Relaxed crystal structures

Nb54C (P4/mmm), no spin, relaxed in r2SCAN+rVV10:
{"group": "P4/mmm", "cell": {"a": 9.876, "c": 9.988}, "sites": [["C", "1a", 0, 0, 0], ["Nb", "2g", 0, 0, 0.2068], ["Nb", "8s", 0.335, 0, 0.1664], ["Nb", "8r", 0.3343, 0.3343, 0.1664], ["Nb", "1b", 0, 0, 0.5], ["Nb", "4m", 0.3351, 0, 0.5], ["Nb", "4k", 0.3338, 0.3338, 0.5], ["Nb", "4j", 0.1596, 0.1596, 0], ["Nb", "4n", 0.1677, 0.5, 0], ["Nb", "1c", 0.5, 0.5, 0], ["Nb", "8r", 0.1721, 0.1721, 0.3375], ["Nb", "8t", 0.1657, 0.5, 0.3325], ["Nb", "2h", 0.5, 0.5, 0.3325]]}

Nb2Te3 (C2/m), relaxed in r2SCAN:
{"group": "C2/m", "cell": {"a": 16.222, "b": 3.65, "c": 10.472, "beta": 119}, "sites": [["Nb", "4i", 0.1829, 0, 0.3928], ["Nb", "4i", 0.2535, 0, 0.1256], ["Te", "4i", 0.1075, 0, 0.8398], ["Te", "4i", 0.3692, 0, 0.4559], ["Te", "4i", 0.3731, 0, 0.8416]]}
